Relaxed structures from a DFT study of N on Te's site at the intrinsic stacking fault on (111) in CdTe (F-43m)

They can include metastable forms and reference structures, such as a clean host or a free molecule. Learned potentials proposed many of the starting structures, and made any amorphous part.

A guest at one site (Cd60NTe59, charge -1), relaxed in r2SCAN:
120
Lattice="13.9106 -8.0313 0 0 16.0625 0 0 0 18.9464" pbc="T T T"
Cd 11.615 -4.029 0.017
Cd 4.643 -0.003 0.018
Cd 2.318 4.023 0.019
Cd 6.932 4.002 0.016
Cd 13.904 8.028 0.018
Cd 2.318 12.074 0.016
Te 6.962 -4.016 2.817
Te 9.278 -0.006 2.818
Te 11.584 4.015 2.818
Te 0.002 8.039 2.817
Te 4.633 8.038 2.817
Te 9.269 8.025 2.817
Te 11.631 -4.038 2.868
Te 0 0.001 2.863
Te 4.636 0.001 2.863
Te 2.318 4.015 2.864
Te 6.915 3.993 2.868
Te 2.318 12.093 2.868
Cd 9.281 -5.359 3.783
Cd 6.961 -1.342 3.795
Cd 11.6 -1.342 3.783
Cd 9.265 2.672 3.783
Cd 2.318 6.701 3.795
Cd 6.946 6.689 3.783
Cd 11.585 6.689 3.795
Cd -0.001 10.718 3.783
Cd 4.637 10.718 3.783
Cd 2.318 -1.294 3.897
Cd 0.038 2.655 3.897
Cd 4.598 2.655 3.897
Te 6.957 -1.34 6.63
Te 11.613 -1.343 6.628
Te 9.258 2.661 6.628
Te 13.903 2.699 6.628
Te 2.318 6.696 6.63
Te 6.933 6.688 6.628
Te 11.589 6.692 6.63
Te 4.643 10.73 6.628
Te 9.288 10.692 6.628
Te 2.318 -1.217 6.74
Te 0.105 2.617 6.741
Te 4.53 2.616 6.741
Cd 11.626 -6.685 7.604
Cd 4.613 -2.651 7.604
Cd 9.281 -2.682 7.564
Cd 6.921 1.347 7.604
Cd 11.592 1.339 7.592
Cd 0.01 5.322 7.604
Cd 4.626 5.322 7.604
Cd 9.265 5.35 7.564
Cd 2.318 9.38 7.564
Cd 6.955 9.37 7.592
Cd 0.023 13.411 7.604
Cd 2.317 1.338 8.229
Te 11.745 -6.669 10.44
Te 9.29 -2.686 10.41
Te 4.538 -2.555 10.44
N 2.318 1.339 10.422
Te 11.591 1.339 10.44
Te 6.8 1.362 10.44
Te 0.056 5.209 10.44
Te 4.579 5.209 10.44
Te 9.256 5.345 10.41
Te 2.318 9.39 10.41
Te 6.955 9.37 10.44
Te 0.097 13.507 10.44
Cd 2.318 -0.728 11.151
Cd 0.526 2.372 11.151
Cd 4.109 2.373 11.15
Cd 9.356 -5.387 11.337
Cd 11.663 -1.393 11.336
Cd 6.948 -1.335 11.31
Cd 9.189 2.644 11.337
Cd 6.884 6.637 11.337
Cd 2.317 6.686 11.311
Cd 11.598 6.697 11.311
Cd 0.012 10.797 11.337
Cd 4.624 10.797 11.337
Te 2.318 -1.263 14.066
Te 0.065 2.64 14.066
Te 4.571 2.64 14.066
Te 9.297 -5.368 14.194
Te 11.615 -1.352 14.194
Te 6.97 -1.347 14.181
Te 9.249 2.663 14.194
Te 2.318 6.711 14.181
Te 6.931 6.679 14.194
Te 11.576 6.684 14.181
Te -0.001 10.736 14.194
Te 4.636 10.736 14.194
Cd 11.663 -6.685 15.088
Cd 9.287 -2.685 15.139
Cd 4.595 -2.619 15.088
Cd 6.883 1.346 15.088
Cd 11.592 1.339 15.12
Cd 0.028 5.29 15.088
Cd 4.607 5.289 15.088
Cd 9.259 5.346 15.139
Cd 2.318 9.386 15.139
Cd 6.955 9.37 15.12
Cd 0.041 13.444 15.088
Cd 2.318 1.339 15.205
Te 11.609 -6.691 17.957
Te 4.626 -2.663 17.957
Te 9.291 -2.687 17.992
Te 2.318 1.339 18.035
Te 6.938 1.34 17.957
Te 11.592 1.339 17.971
Te 0.007 5.339 17.957
Te 4.629 5.339 17.957
Te 9.256 5.344 17.992
Te 2.318 9.39 17.992
Te 6.955 9.37 17.971
Te 0.009 13.4 17.957
Cd 6.945 -4.007 18.914
Cd 9.261 0.004 18.914
Cd 11.601 4.024 18.914
Cd 0.002 8.019 18.914
Cd 4.634 8.019 18.914
Cd 9.285 8.036 18.914

A guest at one site (Cd60NTe59, charge -1), relaxed in r2SCAN:
120
Lattice="13.9106 -8.0313 0 0 16.0625 0 0 0 18.9464" pbc="T T T"
Te 6.953 -4.011 2.833
Te 11.596 -4.016 2.833
Te 0.019 0.012 2.773
Te 4.636 0.003 2.812
Te 9.253 0.012 2.773
Te 2.32 4.014 2.812
Te 6.952 4.014 2.812
Te 11.586 4.015 2.834
Te 0.002 8.028 2.833
Te 4.636 8.008 2.773
Te 9.27 8.028 2.834
Te 2.319 12.052 2.833
Cd 9.273 -5.354 3.779
Cd 2.317 -1.323 3.788
Cd 6.954 -1.323 3.788
Cd 11.568 -1.325 3.756
Cd 0.012 2.67 3.788
Cd 4.636 2.677 3.774
Cd 9.26 2.669 3.788
Cd 2.331 6.685 3.788
Cd 6.941 6.686 3.788
Cd 11.614 6.706 3.756
Cd -0.001 10.709 3.779
Cd 4.636 10.682 3.756
Te 9.273 -5.354 6.627
Te 2.321 -1.308 6.638
Te 6.951 -1.308 6.638
Te 11.583 -1.333 6.608
Te 0.027 2.665 6.638
Te 4.636 2.677 6.62
Te 9.245 2.665 6.639
Te 2.342 6.675 6.638
Te 6.93 6.675 6.639
Te 11.6 6.698 6.608
Te -0.001 10.708 6.627
Te 4.636 10.699 6.608
Cd 11.601 -6.687 7.584
Cd 9.263 -2.671 7.584
Cd 13.906 -2.675 7.572
Cd 11.581 1.344 7.584
Cd 9.277 5.357 7.572
Cd 2.318 9.359 7.584
Cd 6.954 9.359 7.584
Cd 0.009 13.392 7.584
Cd 4.636 13.381 7.572
Cd 2.354 1.36 7.681
Cd 6.918 1.359 7.681
Cd 4.636 5.313 7.681
Te 11.607 -6.68 10.43
Te 9.254 -2.669 10.43
Te 13.908 -2.676 10.416
Te 11.575 1.351 10.43
Te 9.274 5.355 10.416
Te 2.315 9.35 10.43
Te 6.957 9.35 10.43
Te 0.017 13.394 10.43
Te 4.636 13.384 10.416
Te 2.419 1.397 10.528
Te 6.852 1.398 10.528
Te 4.636 5.237 10.528
Cd 9.273 -5.354 11.385
Cd 2.331 -1.308 11.399
Cd 6.941 -1.307 11.399
Cd 11.59 -1.338 11.37
Cd 0.032 2.673 11.399
Cd 9.239 2.673 11.4
Cd 2.338 6.666 11.399
Cd 6.934 6.666 11.399
Cd 11.593 6.694 11.37
Cd -0.001 10.709 11.385
Cd 4.636 10.707 11.37
Cd 4.635 2.677 12.004
Te 9.273 -5.354 14.232
Te 11.576 -1.329 14.216
Te 2.374 -1.196 14.235
Te 6.898 -1.195 14.235
Te 0.151 2.655 14.235
N 4.636 2.677 14.198
Te 9.12 2.655 14.235
Te 2.413 6.572 14.235
Te 6.859 6.572 14.235
Te 11.607 6.702 14.216
Te -0.001 10.708 14.232
Te 4.636 10.691 14.216
Cd 2.845 1.643 14.926
Cd 6.426 1.644 14.926
Cd 4.637 4.744 14.926
Cd 11.672 -6.655 15.129
Cd 4.636 -2.667 15.113
Cd 9.2 -2.625 15.129
Cd 11.51 1.377 15.129
Cd 0.008 5.349 15.112
Cd 9.264 5.349 15.113
Cd 2.326 9.281 15.129
Cd 6.947 9.281 15.129
Cd 0.072 13.436 15.129
Te 2.374 1.371 17.832
Te 6.898 1.372 17.831
Te 4.636 5.289 17.832
Te 11.604 -6.684 17.982
Te 4.636 -2.664 17.979
Te 9.259 -2.67 17.982
Te 11.579 1.347 17.982
Te 0.011 5.348 17.979
Te 9.262 5.348 17.979
Te 2.316 9.355 17.982
Te 6.956 9.355 17.982
Te 0.013 13.392 17.982
Cd 0.072 0.042 18.847
Cd 9.2 0.043 18.847
Cd 4.636 7.947 18.847
Cd 11.596 -4 18.926
Cd 4.636 0.044 18.906
Cd 13.899 -0.012 18.926
Cd 2.356 3.994 18.906
Cd 6.917 3.994 18.907
Cd 11.587 4.031 18.927
Cd 9.284 8.02 18.927
Cd 2.333 12.043 18.926
Cd 6.939 12.043 18.926

A guest at one site (Cd60NTe59, charge -1), relaxed in r2SCAN:
120
Lattice="13.9106 -8.0313 0 0 16.0625 0 0 0 18.9464" pbc="T T T"
Cd 9.279 -0.003 0.017
Cd 4.636 8.037 0.017
Cd 13.905 8.028 0.017
Cd 4.636 0.042 0.11
Cd 2.355 3.995 0.109
Cd 6.919 3.994 0.109
Te 6.957 -4.003 2.841
Te 11.603 -4.023 2.841
Te 0.014 0.008 2.849
Te 9.26 0.008 2.849
Te 11.582 4.008 2.841
Te 0.012 8.026 2.841
Te 4.637 8.015 2.849
Te 9.262 8.026 2.841
Te 2.317 12.06 2.842
Te 4.637 0.126 2.953
Te 2.427 3.953 2.953
Te 6.847 3.953 2.953
Cd 9.274 -5.354 3.801
Cd 2.358 -1.324 3.813
Cd 6.916 -1.325 3.813
Cd 11.582 -1.332 3.772
Cd 0.031 2.704 3.813
Cd 9.242 2.704 3.812
Cd 2.311 6.652 3.813
Cd 6.963 6.652 3.813
Cd 11.602 6.699 3.772
Cd 0 10.709 3.801
Cd 4.637 10.697 3.772
Cd 4.636 2.678 4.439
Te 9.274 -5.354 6.646
Te 11.584 -1.334 6.615
Te 2.365 -1.189 6.644
Te 6.908 -1.189 6.644
Te 0.152 2.644 6.644
Te 9.122 2.644 6.644
N 4.637 2.678 6.63
Te 2.423 6.579 6.644
Te 6.85 6.578 6.644
Te 11.6 6.698 6.615
Te 0 10.709 6.646
Te 4.637 10.7 6.615
Cd 2.846 1.644 7.36
Cd 6.428 1.645 7.359
Cd 4.637 4.746 7.359
Cd 11.672 -6.665 7.544
Cd 4.637 -2.654 7.507
Cd 9.21 -2.621 7.543
Cd 11.513 1.366 7.544
Cd 0.019 5.344 7.507
Cd 9.255 5.344 7.507
Cd 2.334 9.289 7.544
Cd 6.939 9.288 7.544
Cd 0.063 13.442 7.544
Te 2.383 1.377 10.273
Te 6.889 1.376 10.272
Te 4.636 5.28 10.272
Te 11.613 -6.683 10.402
Te 9.255 -2.663 10.402
Te 13.903 -2.672 10.378
Te 11.57 1.348 10.402
Te 9.28 5.359 10.378
Te 2.321 9.347 10.402
Te 6.952 9.347 10.402
Te 0.018 13.4 10.402
Te 4.636 13.378 10.378
Cd 9.273 -5.354 11.332
Cd 2.344 -1.273 11.296
Cd 6.928 -1.274 11.296
Cd 11.591 -1.338 11.348
Cd 0.069 2.668 11.296
Cd 9.203 2.668 11.296
Cd 2.36 6.638 11.297
Cd 6.912 6.638 11.297
Cd 11.592 6.693 11.348
Cd -0.001 10.709 11.332
Cd 4.636 10.708 11.348
Cd 4.636 2.678 11.415
Te 9.273 -5.354 14.189
Te 11.612 -1.35 14.205
Te 2.318 -1.321 14.169
Te 6.954 -1.321 14.169
Te 0.015 2.669 14.169
Te 4.636 2.677 14.249
Te 9.258 2.668 14.169
Te 2.333 6.684 14.17
Te 6.939 6.684 14.17
Te 11.571 6.681 14.205
Te -0.001 10.708 14.189
Te 4.636 10.732 14.205
Cd 11.601 -6.692 15.134
Cd 9.268 -2.669 15.134
Cd 11.582 1.339 15.134
Cd 2.322 9.362 15.134
Cd 6.95 9.362 15.134
Cd 0.004 13.393 15.134
Cd 4.636 -2.642 15.163
Cd 2.312 1.335 15.182
Cd 6.96 1.336 15.182
Cd 0.03 5.337 15.164
Cd 9.243 5.337 15.163
Cd 4.636 5.36 15.182
Te 9.28 -2.677 17.983
Te 4.637 -2.631 18.02
Te 2.319 1.339 18.026
Te 6.954 1.339 18.026
Te 11.595 1.333 17.983
Te 0.04 5.331 18.02
Te 9.233 5.331 18.02
Te 4.637 5.353 18.026
Te 13.904 5.355 17.983
Te 2.322 9.375 17.983
Te 6.951 9.375 17.983
Te 11.589 9.364 17.983
Cd 6.953 -4.006 18.944
Cd 11.601 -4.019 18.944
Cd 11.583 4.013 18.944
Cd 0.007 8.025 18.944
Cd 9.266 8.024 18.944
Cd 2.321 12.057 18.944

A guest at one site (Cd60NTe59, charge -1), relaxed in r2SCAN:
120
Lattice="13.9106 -8.0313 0 0 16.0625 0 0 0 18.9464" pbc="T T T"
Te 0.053 0.031 2.671
Te 4.581 0.032 2.671
Te 2.317 3.953 2.671
Te 6.94 -4.007 2.822
Te 11.603 -4.022 2.813
Te 9.259 0.008 2.822
Te 6.943 4.009 2.813
Te 11.605 4.024 2.822
Te -0.001 8.015 2.822
Te 4.636 8.015 2.822
Te 9.287 8.039 2.822
Te 2.318 12.06 2.813
Cd 2.318 -1.295 3.742
Cd 6.881 -1.296 3.696
Cd 0.037 2.656 3.742
Cd 4.599 2.656 3.742
Cd 2.317 6.609 3.696
Cd 11.664 6.735 3.696
Cd 9.278 -5.338 3.761
Cd 11.58 -1.351 3.761
Cd 9.268 2.693 3.761
Cd 6.966 6.681 3.761
Cd 0.015 10.705 3.761
Cd 4.62 10.705 3.761
Te 9.277 -5.352 6.615
Te 2.318 -1.334 6.594
Te 6.929 -1.323 6.571
Te 11.592 -1.342 6.615
Te 0.004 2.675 6.594
Te 4.632 2.675 6.594
Te 9.27 2.679 6.615
Te 2.318 6.663 6.571
Te 6.954 6.689 6.615
Te 11.618 6.708 6.571
Te 0.003 10.711 6.615
Te 4.633 10.711 6.615
Cd 9.248 -2.662 7.547
Cd 9.298 5.369 7.547
Cd 2.318 9.341 7.547
Cd 11.604 -6.69 7.58
Cd 4.628 -2.667 7.58
Cd 2.318 1.339 7.564
Cd 6.942 1.342 7.58
Cd 11.592 1.339 7.566
Cd 0.003 5.342 7.58
Cd 4.632 5.342 7.58
Cd 6.955 9.37 7.566
Cd 0.008 13.395 7.58
Te 11.616 -6.68 10.435
Te 4.613 -2.662 10.435
Te 9.261 -2.67 10.403
Te 2.318 1.339 10.414
Te 11.591 1.339 10.417
Te 6.929 1.351 10.435
Te 0.001 5.326 10.435
Te 4.634 5.326 10.435
Te 9.284 5.361 10.403
Te 2.318 9.356 10.403
Te 6.955 9.37 10.417
Te 0.023 13.401 10.435
Cd 9.279 -5.351 11.372
Cd 6.947 -1.334 11.389
Cd 11.592 -1.346 11.372
Cd 9.266 2.68 11.372
Cd 2.317 6.684 11.389
Cd 6.953 6.686 11.372
Cd 11.598 6.697 11.389
Cd 0.005 10.713 11.372
Cd 4.63 10.713 11.372
Cd 2.317 -1.299 11.471
Cd 0.033 2.657 11.47
Cd 4.602 2.658 11.472
Te 9.282 -5.357 14.22
Te 6.936 -1.328 14.227
Te 11.598 -1.346 14.22
Te 9.263 2.675 14.22
Te 2.318 6.671 14.227
Te 6.948 6.685 14.22
Te 11.61 6.703 14.227
Te 0.002 10.717 14.22
Te 4.633 10.717 14.22
Te 2.317 -1.217 14.319
Te 0.105 2.616 14.319
Te 4.529 2.615 14.319
Cd 11.621 -6.663 15.189
Cd 9.256 -2.668 15.158
Cd 13.898 -2.719 15.189
Cd 11.591 1.338 15.174
Cd 6.924 1.369 15.189
Cd 4.647 5.312 15.189
Cd 9.289 5.363 15.159
Cd 2.317 9.351 15.158
Cd 6.954 9.37 15.174
Cd 0.04 13.396 15.189
Cd 4.594 13.396 15.189
Cd 2.316 1.338 15.796
Te 11.742 -6.722 18.02
Te 9.262 -2.671 18.001
Te 4.585 -2.532 18.02
N 2.317 1.338 17.988
Te 6.803 1.31 18.02
Te 11.591 1.338 18.018
Te 0.099 5.237 18.02
Te 4.535 5.237 18.02
Te 9.283 5.36 18.001
Te 2.317 9.358 18.001
Te 6.954 9.37 18.018
Te 0.049 13.531 18.02
Cd 0.526 0.305 18.716
Cd 4.107 0.304 18.715
Cd 2.317 3.406 18.716
Cd 6.886 -3.964 18.916
Cd 11.608 -4.025 18.893
Cd 9.193 0.033 18.915
Cd 6.937 4.006 18.893
Cd 11.659 4.067 18.915
Cd 0.01 7.946 18.916
Cd 4.625 7.945 18.915
Cd 9.352 8.064 18.916
Cd 2.317 12.066 18.893

A guest at one site (Cd60NTe59, charge -1), relaxed in r2SCAN:
120
Lattice="13.9106 -8.0313 0 0 16.0625 0 0 0 18.9464" pbc="T T T"
Cd 11.581 -4.056 0.028
Cd 4.606 0.029 0.028
Cd 9.273 0.001 0.016
Cd 2.328 3.975 0.028
Cd 11.632 4.028 0.028
Cd 4.636 8.032 0.016
Cd 9.304 8.061 0.028
Cd 2.277 12.059 0.028
Cd 0 0.001 0.644
Te 6.945 -4.01 2.837
N -0.001 0 2.834
Te 6.964 4.021 2.837
Te -0.001 8.021 2.837
Te 11.693 -4.131 2.858
Te 4.484 -0.03 2.858
Te 9.273 0 2.857
Te 2.216 3.9 2.859
Te 11.641 4.162 2.859
Te 4.636 8.032 2.857
Te 9.424 8.001 2.858
Te 2.269 12.194 2.858
Cd 1.79 -1.034 3.56
Cd -0.001 2.069 3.559
Cd 12.118 6.998 3.558
Cd 9.291 -5.364 3.728
Cd 4.618 2.667 3.728
Cd 0 10.73 3.728
Cd 11.603 -1.422 3.753
Cd 6.875 -1.305 3.753
Cd 9.34 2.73 3.753
Cd 2.306 6.609 3.753
Cd 7.033 6.725 3.753
Cd 4.569 10.761 3.753
Te 2.262 -1.306 6.462
Te -0.001 2.613 6.462
Te 11.647 6.725 6.462
Te 9.288 -5.362 6.595
Te 11.589 -1.354 6.607
Te 6.942 -1.328 6.606
Te 4.621 2.669 6.595
Te 9.288 2.684 6.607
Te 2.32 6.677 6.607
Te 6.967 6.703 6.607
Te -0.001 10.726 6.595
Te 4.621 10.715 6.607
Cd 11.629 -6.715 7.54
Cd 4.565 -2.636 7.48
Cd 2.28 1.318 7.539
Cd -0.001 5.273 7.48
Cd 9.344 5.396 7.48
Cd 6.962 9.39 7.55
Cd -0.001 13.43 7.54
Cd 9.26 -2.693 7.55
Cd 11.612 1.336 7.55
Cd 6.947 1.359 7.55
Cd 4.649 5.338 7.55
Cd 2.297 9.367 7.55
Te 11.595 -6.694 10.397
Te 4.611 -2.662 10.357
Te 9.266 -2.685 10.409
Te 2.315 1.337 10.397
Te 6.951 1.349 10.409
Te 11.602 1.337 10.409
Te -0.001 5.326 10.358
Te 4.643 5.347 10.409
Te 9.298 5.369 10.358
Te 2.307 9.368 10.409
Te 6.958 9.381 10.409
Te -0.001 13.39 10.397
Cd 11.603 -1.353 11.343
Cd 6.936 -1.341 11.343
Cd 9.28 2.695 11.343
Cd 2.306 6.678 11.343
Cd 6.973 6.691 11.343
Cd 4.629 10.726 11.343
Cd 9.286 -5.361 11.388
Cd 2.309 -1.333 11.377
Cd -0.001 2.667 11.376
Cd 4.623 2.67 11.388
Cd 11.601 6.698 11.376
Cd -0.001 10.723 11.388
Te 9.312 -5.376 14.245
Te 2.314 -1.336 14.227
Te 6.955 -1.346 14.197
Te 11.599 -1.334 14.197
Te -0.001 2.673 14.227
Te 4.597 2.655 14.245
Te 9.266 2.682 14.197
Te 2.311 6.697 14.197
Te 6.954 6.685 14.197
Te 11.595 6.695 14.227
Te 4.644 10.713 14.197
Te -0.001 10.754 14.245
Cd 4.637 -2.677 15.18
Cd 9.28 -2.681 15.159
Cd 6.948 1.335 15.159
Cd 11.591 1.347 15.159
Cd -0.001 5.355 15.179
Cd 4.629 5.351 15.159
Cd 9.273 5.355 15.179
Cd 2.318 9.379 15.159
Cd 6.962 9.366 15.159
Cd 11.631 -6.715 15.266
Cd 2.278 1.316 15.266
Cd -0.001 13.432 15.266
Te 4.621 -2.668 18.012
Te 9.283 -2.681 18.004
Te 6.946 1.333 18.004
Te 11.591 1.35 18.004
Te -0.001 5.336 18.012
Te 4.626 5.35 18.004
Te 9.289 5.364 18.012
Te 2.319 9.381 18.004
Te 6.964 9.364 18.004
Te 11.699 -6.754 18.111
Te 2.211 1.277 18.11
Te -0.001 13.51 18.111
Cd 6.943 -4.009 18.94
Cd 6.966 4.023 18.939
Cd -0.001 8.018 18.94
